Relaxed surfaces of La2Si2O7 (P21/c)

Miller indices refer to the conventional cell with roughly a = 5.5 Å, b = 8.8 Å, c = 14.2 Å, beta = 112.2°. A slab's termination, or an adsorbate's site, needn't be the most stable one. Unless it was free, the lattice is the bulk crystal's, which may come from another functional.

A (11-5) slab (32 La, 112 O and 32 Si atoms), relaxed in r2SCAN with the first 78 atoms held:
176
Lattice="10.343 0 0 -1.1669 22.7945 0 0 0 28.6149" pbc="T T F"
La 5.37 1.94 11.971
O 2.946 2.129 11.96
O 6.577 20.778 11.961
O 8.683 6.429 12.114
O 0.602 1.237 12.431
La 6.79 10.681 12.408
O 3.824 4.974 12.606
Si 5.185 21.141 12.732
O 1.71 7.046 12.762
O 9.447 10.536 12.779
O 0.098 14.901 12.862
O 5.154 15.111 12.888
Si 4.631 16.658 12.907
La 7.688 18.767 12.942
O -0.083 18.918 12.887
La 9.015 0.112 12.996
Si 1.728 2.222 13.03
O 1.205 3.768 13.049
La 9.091 4.115 12.954
Si 5.356 5.331 12.958
Si 1.004 13.548 12.98
La 7.612 14.764 12.983
O 6.262 3.978 13.076
O 5.275 22.756 13.05
O 7.255 8.343 13.158
O 4.649 11.834 13.175
Si 0.007 20.533 13.205
O 2.536 13.905 13.332
La 9.912 8.199 13.529
O 5.757 17.642 13.507
O 8.02 12.45 13.824
Si 9.404 11.579 14.034
O 3.413 16.75 13.977
La 0.99 16.939 13.966
O 8.959 20.895 13.977
O 0.372 12.531 14.08
O 1.311 20.901 14.095
O 8.56 16.656 14.179
O 5.106 20.452 14.187
O 8.731 2.203 14.427
O 5.277 5.999 14.436
O 2.183 1.754 14.52
O 3.123 10.124 14.535
O 4.878 1.76 14.638
La 2.504 5.716 14.649
O 0.081 5.905 14.638
Si 4.434 11.076 14.581
O 5.818 10.205 14.791
O 8.08 5.013 15.108
La 3.925 14.456 15.086
O 0.959 8.75 15.283
Si 3.487 2.122 15.41
O 9.188 10.821 15.44
O 6.582 14.312 15.457
O 7.576 18.677 15.539
La 6.225 7.891 15.632
Si 2.49 9.107 15.635
O 2.289 18.887 15.566
Si 1.766 20.433 15.585
La 4.822 22.543 15.619
O 7.395 22.694 15.565
O 3.577 3.737 15.728
La 6.15 3.888 15.673
Si 9.206 5.997 15.708
O 8.683 7.544 15.727
Si 8.482 17.324 15.657
La 4.747 18.54 15.661
O 3.396 7.754 15.753
O 4.39 12.119 15.836
Si 8.652 1.514 15.883
O 1.784 15.609 15.852
O -0.33 17.681 16.009
La 7.047 11.974 16.207
O 2.892 21.418 16.184
O 5.154 16.226 16.501
La 8.468 20.715 16.644
O 7.261 1.877 16.654
O 0.548 20.526 16.655
O 9.989 4.846 8.332
O 6.976 18.209 9.135
O 8.937 2.507 9.195
Si 10.139 3.575 9.313
O 4.687 21.225 9.346
O 2.438 10.34 9.352
O -0.705 17.229 9.392
O 2.442 17.695 9.401
O 1.241 2.8 9.484
O 8.813 13.846 9.605
La 6.78 20.577 9.566
La 9.59 6.615 9.765
O 1.987 20.95 9.788
O 6.52 1.674 10.022
Si 8.205 17.721 10.032
O 1.715 6.579 10.153
Si 7.86 12.782 10.22
O 8.787 0.061 10.265
Si 8.103 1.563 10.253
O 8.249 11.269 10.295
O 2.721 15.107 10.306
Si 3.44 21.48 10.318
La 0.223 15.317 10.354
La 0.781 19.052 10.409
La 1.903 0.361 10.506
O 7.646 8.005 10.45
La 0.505 10.9 10.53
Si 3.404 10.142 10.646
Si 2.849 16.721 10.585
O 4.2 0.231 10.684
O 4.915 10.729 10.707
O 8.621 19.205 10.709
O 10.073 4.448 10.763
La 2.21 4.46 10.943
O 0.494 8.598 11.13
O 3.269 8.571 11.158
O 6.676 13.194 11.196
Si 1.892 7.726 11.3
O 7.975 16.675 11.32
O 0.887 13.057 11.417
La 3.82 13.118 11.397
O 4.213 17.084 11.396
O 1.54 17.002 11.616
O 2.548 11.092 11.7
O 8.287 2.146 11.787
O 3.894 20.792 11.782
O 0.089 21.306 11.787
O 6.005 6.35 11.86
Si 7.319 7.317 11.852
O 3.405 1.349 16.828
O 9.943 1.863 16.833
Si 6.519 15.338 16.763
O 7.832 16.305 16.755
O 5.551 20.509 16.828
O 0.946 11.563 16.915
O 1.954 5.653 16.999
O 9.624 5.571 17.219
La -0.326 9.537 17.218
O 2.607 9.598 17.198
O 5.862 5.98 17.295
Si 1.603 14.929 17.315
O 7.161 9.461 17.419
O 0.225 14.084 17.457
O 3 14.057 17.485
La 1.284 18.195 17.672
O 5.216 3.45 17.906
O 8.922 11.926 17.908
O 3.764 18.207 17.852
O -0.706 22.424 17.931
Si 0.645 5.934 18.03
Si 0.09 12.513 17.969
La 2.989 11.755 18.085
La 1.592 22.294 18.109
La 2.713 3.603 18.206
O 6.191 14.65 18.165
Si 0.054 1.175 18.296
La 3.272 7.338 18.261
O 0.773 7.548 18.309
O 5.588 11.386 18.32
Si 5.977 9.873 18.395
Si 5.735 21.092 18.362
O 5.05 22.594 18.35
O 1.779 16.076 18.462
Si 5.633 4.934 18.583
O 7.317 20.981 18.593
O 1.507 1.705 18.827
La 4.247 16.04 18.85
La 7.058 2.078 19.049
O 5.024 8.809 19.01
O 2.254 19.855 19.131
O 1.053 4.96 19.214
O 4.199 5.426 19.223
O 9.15 1.43 19.269
O 1.056 12.315 19.263
Si 3.698 19.08 19.302
O 4.901 20.148 19.42
O 6.862 4.446 19.48
O 3.848 17.809 20.283
